Relaxed structures from a DFT study of these cases:
- (benzene)(1,3-cyclohexadiene)ruthenium adsorbed on AlN(0001), with NH2 on three in four of the top Al atoms and NH3 on the rest
- the reaction N-H* + Ru(C6H6)(chd) → N-Ru(C6H6)(chd·H)* (Ru(C6H6)(chd) = (benzene)(1,3-cyclohexadiene)ruthenium) on AlN(0001), with NH2 on three in four of the top Al atoms and NH3 on the rest
- the reaction Ru(C6H6)(chd) → Ru(C6H6)* + chd (Ru(C6H6)(chd) = (benzene)(1,3-cyclohexadiene)ruthenium) on AlN(0001), with NH2 on three in four of the top Al atoms and NH3 on the rest
- the reaction N-H* + Ru(C6H6)(chd) → N-Ru(chd)(C6H6·H)* (Ru(C6H6)(chd) = (benzene)(1,3-cyclohexadiene)ruthenium) on AlN(0001), with NH2 on three in four of the top Al atoms and NH3 on the rest

They can include metastable forms and reference structures, such as a clean host or a free molecule. Learned potentials proposed many of the starting structures, and made any amorphous part.

A slab (Al48C12H50N60Ru), relaxed in r2SCAN+rVV10 with the first 57 atoms held:
171
Lattice="10.7517 0 0 -5.3759 9.3113 0 0 0 32.5" pbc="T T F"
H 1.787 0.009 6
H -0.886 1.552 6
H 1.786 3.095 6
H 7.163 3.113 6
H 4.49 4.656 6
H 1.787 6.216 6
H 7.163 6.199 6
H -0.885 7.759 6
H 1.787 9.303 6
N 7.169 0.002 7.022
N 4.48 1.552 7.023
N 9.854 1.552 7.022
N 1.793 3.106 7.022
N 7.169 3.103 7.022
N -0.896 4.656 7.023
N 4.478 4.656 7.022
N -3.583 6.209 7.023
N 1.793 6.206 7.022
N -0.897 7.76 7.023
N 4.48 7.759 7.023
N -3.583 9.31 7.023
Al 3.621 0.063 7.587
Al 0.896 1.552 7.617
Al 6.199 1.552 7.587
Al 3.62 3.04 7.587
Al -1.755 3.167 7.587
Al 0.823 4.656 7.587
Al 6.272 4.656 7.617
Al -1.755 6.144 7.587
Al 3.62 6.271 7.587
Al 0.896 7.76 7.617
Al 6.199 7.759 7.587
Al 3.621 9.248 7.587
N 3.584 0 9.482
N 8.96 0 9.482
N 0.896 1.552 9.482
N 6.272 1.552 9.482
N -1.792 3.104 9.482
N 3.584 3.104 9.482
N 0.896 4.656 9.482
N 6.272 4.656 9.482
N -1.792 6.208 9.482
N 3.584 6.208 9.482
N -4.48 7.759 9.482
N 0.896 7.759 9.482
Al 1.792 0 10.07
Al 7.168 0 10.07
Al -0.896 1.552 10.07
Al 4.48 1.552 10.07
Al 1.792 3.104 10.07
Al 7.168 3.104 10.07
Al -0.896 4.656 10.07
Al 4.48 4.656 10.07
Al -3.584 6.208 10.07
Al 1.792 6.208 10.07
Al -0.896 7.759 10.07
Al 4.48 7.759 10.07
N 1.79 0.005 11.944
N 1.789 3.103 11.949
N 7.163 3.108 11.948
N 7.165 6.203 11.949
N -0.888 7.757 11.947
N 1.79 9.305 11.947
N -0.893 1.549 11.952
N 4.482 1.553 11.96
N -0.896 4.657 11.954
N 4.484 4.657 11.951
N 1.791 6.212 11.956
N 4.478 7.761 11.961
Al 8.95 0.004 12.572
Al 6.285 1.548 12.56
Al 0.898 1.553 12.578
Al 3.579 3.111 12.562
Al 8.955 3.101 12.555
Al 0.899 4.657 12.566
Al 6.271 4.655 12.585
Al -1.795 6.212 12.559
Al 3.583 6.202 12.569
Al -4.472 7.762 12.557
Al 0.897 7.763 12.589
Al -1.794 9.301 12.551
N 6.289 1.543 14.441
N 3.577 3.106 14.445
N 8.953 3.104 14.428
N -1.796 6.214 14.437
N -4.468 7.767 14.433
N -1.791 9.297 14.425
N 8.942 0.004 14.461
N 0.901 1.554 14.456
N 0.893 4.66 14.451
N 6.27 4.654 14.467
N 3.59 6.202 14.456
N 0.898 7.765 14.474
Al 4.488 1.544 14.932
Al -0.907 4.655 14.979
Al 4.488 7.764 14.973
Al 1.801 0.009 15.066
Al 7.154 0.003 15.127
Al -0.897 1.56 15.061
Al 1.783 3.107 15.085
Al 7.173 3.1 15.084
Al 4.483 4.645 15.091
Al 1.795 6.211 15.077
Al 7.165 6.209 15.067
Al -0.892 7.755 15.078
N 4.492 1.504 16.843
N 1.9 0.108 16.928
N -0.846 1.536 16.909
N 1.667 3.17 16.93
N 7.207 3.16 16.94
N 4.511 4.519 16.941
N -1 4.678 16.915
N 7.077 6.249 16.928
N 1.881 6.289 16.91
N -0.872 7.669 16.934
N 4.642 7.818 16.894
H 3.606 1.043 17.126
N 1.796 9.286 17.054
H 5.291 0.986 17.229
H -0.038 2.089 17.201
H 4.536 2.465 17.193
H 6.322 3.562 17.25
H -1.888 4.213 17.193
H -0.984 5.664 17.227
H 5.507 7.299 17.161
H 1.923 8.279 17.217
H 4.715 8.807 17.184
H 8.069 0.376 17.319
H 1.113 0.61 17.328
H -0.214 4.16 17.309
H 7.046 5.317 17.329
H 9.131 1.975 17.392
H 1.761 4.079 17.361
H 3.66 4.231 17.404
H 2.631 5.807 17.384
H -2.861 6.668 17.364
H 3.842 7.415 17.375
H -0.042 8.031 17.392
H -1.621 8.18 17.388
H -3.506 8.523 17.403
H 7.26 2.288 17.458
H 2.044 2.464 17.546
H 4.986 5.201 17.519
H 1.091 6.369 17.534
H 9.251 0.296 18.795
H 2.762 7.39 18.85
H 3.679 0.611 19.065
H 5.001 2.727 19.303
Ru 6.736 0.128 19.698
C 3.481 9.235 19.736
C 4.473 0.669 19.798
C 2.82 7.949 19.781
C 5.215 1.876 19.939
H -1.252 7.957 20.484
H 3.968 6.389 20.639
C -0.657 8.854 20.595
H -0.507 1.256 20.772
C 9.66 0.346 20.879
C 6.262 1.951 20.872
C 3.122 7.026 20.944
H 6.84 2.859 20.982
H 2.29 6.341 21.136
C 0.416 8.918 21.523
C 6.546 0.808 21.679
C 4.349 8.964 22.025
H 0.659 8.052 22.124
C 3.523 7.735 22.248
H 7.379 0.836 22.37
H 10.349 0.002 22.841
H 2.623 8.01 22.812
H 4.055 7.032 22.896

A slab (Al48C6H42N60Ru, net moment 2 μB), relaxed in r2SCAN+rVV10 with the first 57 atoms held:
157
Lattice="10.7517 0 0 -5.3759 9.3113 0 0 0 32.5" pbc="T T F"
H 1.787 0.009 6
H -0.886 1.552 6
H 1.786 3.095 6
H 7.163 3.113 6
H 4.49 4.656 6
H 1.787 6.216 6
H 7.163 6.199 6
H -0.885 7.759 6
H 1.787 9.303 6
N 7.169 0.002 7.022
N 4.48 1.552 7.023
N 9.854 1.552 7.022
N 1.793 3.106 7.022
N 7.169 3.103 7.022
N -0.896 4.656 7.023
N 4.478 4.656 7.022
N -3.583 6.209 7.023
N 1.793 6.206 7.022
N -0.897 7.76 7.023
N 4.48 7.759 7.023
N -3.583 9.31 7.023
Al 3.621 0.063 7.587
Al 0.896 1.552 7.617
Al 6.199 1.552 7.587
Al 3.62 3.04 7.587
Al -1.755 3.167 7.587
Al 0.823 4.656 7.587
Al 6.272 4.656 7.617
Al -1.755 6.144 7.587
Al 3.62 6.271 7.587
Al 0.896 7.76 7.617
Al 6.199 7.759 7.587
Al 3.621 9.248 7.587
N 3.584 0 9.482
N 8.96 0 9.482
N 0.896 1.552 9.482
N 6.272 1.552 9.482
N -1.792 3.104 9.482
N 3.584 3.104 9.482
N 0.896 4.656 9.482
N 6.272 4.656 9.482
N -1.792 6.208 9.482
N 3.584 6.208 9.482
N -4.48 7.759 9.482
N 0.896 7.759 9.482
Al 1.792 0 10.07
Al 7.168 0 10.07
Al -0.896 1.552 10.07
Al 4.48 1.552 10.07
Al 1.792 3.104 10.07
Al 7.168 3.104 10.07
Al -0.896 4.656 10.07
Al 4.48 4.656 10.07
Al -3.584 6.208 10.07
Al 1.792 6.208 10.07
Al -0.896 7.759 10.07
Al 4.48 7.759 10.07
N 1.791 0.006 11.947
N -0.89 1.551 11.948
N 7.163 3.108 11.949
N 7.164 6.203 11.948
N -0.89 7.759 11.946
N 1.79 9.307 11.95
N 4.479 1.554 11.957
N 1.79 3.103 11.953
N -0.895 4.657 11.954
N 4.482 4.655 11.954
N 1.792 6.211 11.954
N 4.48 7.758 11.957
Al 8.959 0.004 12.56
Al 0.898 1.554 12.582
Al 6.276 1.552 12.558
Al 3.58 3.108 12.571
Al 8.957 3.1 12.555
Al 0.9 4.657 12.567
Al 6.27 4.656 12.584
Al -1.796 6.213 12.558
Al 3.584 6.203 12.571
Al -4.473 7.762 12.559
Al 0.896 7.758 12.58
Al -1.793 9.305 12.559
N 8.959 0.004 14.44
N 6.275 1.547 14.441
N 8.955 3.1 14.429
N -1.797 6.215 14.435
N -4.47 7.766 14.437
N -1.79 9.302 14.435
N 0.898 1.555 14.462
N 3.578 3.102 14.458
N 0.894 4.663 14.453
N 6.268 4.657 14.463
N 3.59 6.205 14.46
N 0.898 7.759 14.46
Al 4.484 1.542 14.984
Al -0.908 4.656 14.978
Al 4.489 7.766 14.985
Al 1.799 0.008 15.069
Al 7.162 0.005 15.059
Al -0.897 1.558 15.071
Al 1.78 3.108 15.089
Al 7.171 3.102 15.075
Al 4.483 4.647 15.093
Al 1.796 6.211 15.082
Al 7.165 6.209 15.068
Al -0.89 7.757 15.075
N 1.88 0.108 16.927
N -0.849 1.503 16.928
N 4.423 1.527 16.913
N 1.641 3.184 16.932
N 7.206 3.163 16.922
N 4.512 4.535 16.942
N -1.006 4.669 16.913
N 7.074 6.242 16.929
N 1.894 6.303 16.922
N -0.87 7.669 16.927
N 4.639 7.805 16.927
N 1.958 9.234 16.94
H 2.053 8.206 17.038
H 8.274 0.281 17.105
H 3.528 1.065 17.18
H -0.056 2.073 17.224
H 4.448 2.495 17.245
H 6.312 3.545 17.232
H -1.894 4.198 17.182
H -0.992 5.653 17.232
H 5.508 7.278 17.172
H 4.72 8.79 17.227
H 1.078 0.591 17.318
H -0.217 4.149 17.301
H 7.066 5.305 17.32
H 5.188 1.035 17.402
H 9.121 1.887 17.447
H 7.263 2.28 17.427
H 1.755 4.097 17.352
H 3.666 4.266 17.424
H 2.647 5.829 17.398
H -2.869 6.675 17.363
H 3.838 7.392 17.399
H -0.031 7.996 17.407
H -1.602 8.192 17.394
H -3.486 8.532 17.416
H 5.021 5.197 17.512
H 2.018 2.48 17.551
H 1.113 6.401 17.555
Ru 6.688 0.119 19.042
H 5.826 3.023 19.564
H 8.293 2.713 19.682
C 6.234 2.121 20.005
C 7.636 1.945 20.077
H 4.292 1.239 20.435
C 5.367 1.11 20.495
C 8.179 0.763 20.63
H 9.253 0.621 20.661
C 1.938 9.068 21.132
C 0.531 9.245 21.079
H 2.35 8.158 21.548
H -0.128 8.474 21.455

A slab (Al48C6H42N60Ru, net moment 2 μB), relaxed in r2SCAN+rVV10 with the first 57 atoms held:
157
Lattice="10.7517 0 0 -5.3759 9.3113 0 0 0 32.5" pbc="T T F"
H 1.787 0.009 6
H -0.886 1.552 6
H 1.786 3.095 6
H 7.163 3.113 6
H 4.49 4.656 6
H 1.787 6.216 6
H 7.163 6.199 6
H -0.885 7.759 6
H 1.787 9.303 6
N 7.169 0.002 7.022
N 4.48 1.552 7.023
N 9.854 1.552 7.022
N 1.793 3.106 7.022
N 7.169 3.103 7.022
N -0.896 4.656 7.023
N 4.478 4.656 7.022
N -3.583 6.209 7.023
N 1.793 6.206 7.022
N -0.897 7.76 7.023
N 4.48 7.759 7.023
N -3.583 9.31 7.023
Al 3.621 0.063 7.587
Al 0.896 1.552 7.617
Al 6.199 1.552 7.587
Al 3.62 3.04 7.587
Al -1.755 3.167 7.587
Al 0.823 4.656 7.587
Al 6.272 4.656 7.617
Al -1.755 6.144 7.587
Al 3.62 6.271 7.587
Al 0.896 7.76 7.617
Al 6.199 7.759 7.587
Al 3.621 9.248 7.587
N 3.584 0 9.482
N 8.96 0 9.482
N 0.896 1.552 9.482
N 6.272 1.552 9.482
N -1.792 3.104 9.482
N 3.584 3.104 9.482
N 0.896 4.656 9.482
N 6.272 4.656 9.482
N -1.792 6.208 9.482
N 3.584 6.208 9.482
N -4.48 7.759 9.482
N 0.896 7.759 9.482
Al 1.792 0 10.07
Al 7.168 0 10.07
Al -0.896 1.552 10.07
Al 4.48 1.552 10.07
Al 1.792 3.104 10.07
Al 7.168 3.104 10.07
Al -0.896 4.656 10.07
Al 4.48 4.656 10.07
Al -3.584 6.208 10.07
Al 1.792 6.208 10.07
Al -0.896 7.759 10.07
Al 4.48 7.759 10.07
N 1.79 0.006 11.947
N -0.89 1.551 11.948
N 7.163 3.108 11.949
N 7.164 6.203 11.948
N -0.89 7.759 11.946
N 1.79 9.307 11.95
N 4.479 1.553 11.957
N 1.79 3.103 11.953
N -0.895 4.657 11.954
N 4.482 4.655 11.953
N 1.792 6.211 11.954
N 4.48 7.758 11.957
Al 8.959 0.004 12.56
Al 0.898 1.554 12.582
Al 6.276 1.552 12.558
Al 3.579 3.108 12.571
Al 8.957 3.1 12.555
Al 0.899 4.657 12.567
Al 6.27 4.656 12.584
Al -1.796 6.213 12.558
Al 3.584 6.203 12.571
Al -4.473 7.761 12.559
Al 0.896 7.758 12.58
Al -1.793 9.305 12.558
N 8.958 0.004 14.441
N 6.275 1.547 14.44
N 8.955 3.1 14.429
N -1.797 6.214 14.435
N -4.47 7.766 14.437
N -1.791 9.302 14.435
N 0.898 1.555 14.462
N 3.578 3.102 14.458
N 0.894 4.663 14.453
N 6.268 4.657 14.463
N 3.59 6.205 14.46
N 0.898 7.759 14.461
Al 4.484 1.541 14.982
Al -0.908 4.656 14.978
Al 4.489 7.765 14.985
Al 1.799 0.008 15.069
Al 7.162 0.006 15.059
Al -0.897 1.558 15.071
Al 1.781 3.108 15.089
Al 7.171 3.102 15.075
Al 4.483 4.646 15.093
Al 1.796 6.211 15.081
Al 7.165 6.208 15.068
Al -0.891 7.756 15.076
N 1.88 0.108 16.927
N -0.849 1.503 16.929
N 4.422 1.524 16.909
N 1.642 3.184 16.932
N 7.206 3.162 16.922
N 4.512 4.534 16.942
N -1.007 4.668 16.913
N 7.074 6.242 16.929
N 1.895 6.301 16.921
N -0.872 7.669 16.928
N 4.639 7.805 16.926
N 1.953 9.236 16.941
H 2.05 8.208 17.037
H 8.267 0.284 17.113
H 3.526 1.064 17.174
H -0.054 2.072 17.224
H 4.448 2.493 17.24
H 6.313 3.544 17.232
H -1.895 4.197 17.182
H -0.993 5.651 17.233
H 5.507 7.279 17.173
H 4.72 8.791 17.226
H 1.078 0.59 17.318
H -0.217 4.149 17.301
H 7.065 5.305 17.32
H 5.186 1.032 17.4
H 7.266 2.28 17.426
H 1.754 4.097 17.352
H 3.665 4.265 17.423
H 2.649 5.83 17.397
H -2.868 6.674 17.363
H 3.838 7.394 17.4
H -0.031 7.996 17.404
H -1.601 8.195 17.394
H -3.487 8.531 17.415
H 9.124 1.886 17.451
H 5.021 5.196 17.512
H 2.018 2.48 17.552
H 1.115 6.399 17.556
Ru 6.688 0.109 19.049
H 5.636 2.979 19.464
H 8.102 2.799 19.74
C 6.06 2.104 19.946
C 7.463 2.004 20.108
H 4.141 1.134 20.271
C 5.215 1.06 20.397
C 8.029 0.862 20.719
H 9.103 0.78 20.827
C 0.401 9.23 21.029
C 1.809 9.129 21.177
H -0.239 8.427 21.371
H 2.239 8.246 21.633

A slab (Al48C12H50N60Ru), relaxed in r2SCAN+rVV10 with the first 57 atoms held:
171
Lattice="10.7517 0 0 -5.3759 9.3113 0 0 0 32.5" pbc="T T F"
H 1.787 0.009 6
H -0.886 1.552 6
H 1.786 3.095 6
H 7.163 3.113 6
H 4.49 4.656 6
H 1.787 6.216 6
H 7.163 6.199 6
H -0.885 7.759 6
H 1.787 9.303 6
N 7.169 0.002 7.022
N 4.48 1.552 7.023
N 9.854 1.552 7.022
N 1.793 3.106 7.022
N 7.169 3.103 7.022
N -0.896 4.656 7.023
N 4.478 4.656 7.022
N -3.583 6.209 7.023
N 1.793 6.206 7.022
N -0.897 7.76 7.023
N 4.48 7.759 7.023
N -3.583 9.31 7.023
Al 3.621 0.063 7.587
Al 0.896 1.552 7.617
Al 6.199 1.552 7.587
Al 3.62 3.041 7.587
Al -1.755 3.167 7.587
Al 0.823 4.656 7.587
Al 6.272 4.656 7.617
Al -1.755 6.144 7.587
Al 3.62 6.271 7.587
Al 0.896 7.76 7.617
Al 6.199 7.759 7.587
Al 3.621 9.248 7.587
N 3.584 0 9.482
N 8.96 0 9.482
N 0.896 1.552 9.482
N 6.272 1.552 9.482
N -1.792 3.104 9.482
N 3.584 3.104 9.482
N 0.896 4.656 9.482
N 6.272 4.656 9.482
N -1.792 6.207 9.482
N 3.584 6.207 9.482
N -4.48 7.759 9.482
N 0.896 7.759 9.482
Al 1.792 0 10.07
Al 7.168 0 10.07
Al -0.896 1.552 10.07
Al 4.48 1.552 10.07
Al 1.792 3.104 10.07
Al 7.168 3.104 10.07
Al -0.896 4.656 10.07
Al 4.48 4.656 10.07
Al -3.584 6.207 10.07
Al 1.792 6.207 10.07
Al -0.896 7.759 10.07
Al 4.48 7.759 10.07
N 1.795 0.006 11.947
N 7.167 3.11 11.945
N 7.165 6.206 11.946
N -0.889 7.755 11.95
N 1.788 9.305 11.948
N -0.891 1.55 11.951
N 4.477 1.555 11.96
N 1.785 3.103 11.952
N 4.478 4.65 11.953
N -0.891 4.659 11.958
N 1.789 6.209 11.955
N 4.48 7.76 11.957
Al 8.953 0.003 12.557
Al 0.902 1.552 12.577
Al 6.278 1.553 12.554
Al -1.791 3.105 12.551
Al 3.569 3.105 12.576
Al 0.902 4.656 12.582
Al 6.269 4.658 12.572
Al -1.797 6.211 12.566
Al 3.581 6.202 12.564
Al -4.471 7.764 12.557
Al 0.896 7.757 12.59
Al -1.789 9.301 12.562
N 8.952 0.008 14.443
N 6.282 1.558 14.429
N -1.787 3.106 14.427
N 6.265 4.659 14.442
N -1.808 6.204 14.448
N 3.592 6.207 14.443
N -4.47 7.776 14.434
N -1.778 9.294 14.439
N 0.899 1.547 14.456
N 3.55 3.095 14.468
N 0.901 4.656 14.478
N 0.899 7.759 14.47
Al 4.484 1.546 14.967
Al -0.886 1.558 15.023
Al 7.168 3.113 15.047
Al -0.898 4.657 14.994
Al 4.486 7.769 14.957
Al 1.813 0.009 15.082
Al 7.157 0.01 15.086
Al 1.758 3.087 15.135
Al 4.476 4.643 15.069
Al 1.81 6.218 15.103
Al 7.145 6.211 15.069
Al -0.893 7.741 15.087
N 1.923 0.118 16.904
N 4.558 1.515 16.889
N 9.736 1.62 16.9
N 7.188 3.281 16.89
N 4.493 4.494 16.895
N -1.02 4.692 16.924
N 1.928 6.338 16.94
N 6.936 6.291 16.908
N -0.866 7.561 16.928
N 4.541 7.731 16.892
N 1.612 9.294 16.933
N 1.601 3.116 17.032
H 9.1 2.397 17.073
H 5.261 7.007 17.1
H 9.164 0.828 17.18
H 5.364 0.915 17.155
H 4.69 2.465 17.249
H 6.306 3.716 17.164
H -1.985 4.388 17.158
H -0.876 5.677 17.206
H 3.685 1.12 17.251
H 3.624 7.451 17.259
H 1.761 8.354 17.296
H 1.685 4.072 17.366
H 3.685 4.207 17.423
H -3.616 7.176 17.354
H -1.724 7.377 17.426
H 4.879 8.57 17.357
H 7.262 2.468 17.484
H 2.352 2.612 17.495
H -0.412 4.083 17.501
H 5.016 5.147 17.46
H 7.218 5.535 17.516
H 2.556 5.748 17.468
H 1.069 6.448 17.464
H -0.29 8.187 17.475
H -2.797 8.893 17.452
H 1.244 0.529 17.558
H 7.399 0.619 17.601
Ru 0.206 2.139 18.609
H 9.317 0.017 18.828
H 8.362 2.243 19.045
C 9.722 0.665 19.607
H 4.826 3.007 19.605
H 3.783 5.281 19.609
C 9.173 1.98 19.73
C 3.755 3.105 19.749
C 3.158 4.401 19.729
C 1.818 4.539 19.944
C 2.991 2.007 20.031
H 1.387 5.535 20.008
H 3.469 1.036 20.143
C 0.975 3.409 20.212
C 1.588 2.106 20.299
H 4.969 8.171 20.68
H 0.096 3.646 20.792
C 4.678 9.211 20.807
H 1.183 1.342 20.948
C 8.827 2.473 21.124
H -1.895 3.567 21.187
H 7.774 2.203 21.287
C 9.995 0.421 22.039
C 9.65 1.86 22.269
H -0.172 2.423 22.412
H 4.867 9.123 22.903
H 9.102 1.971 23.21
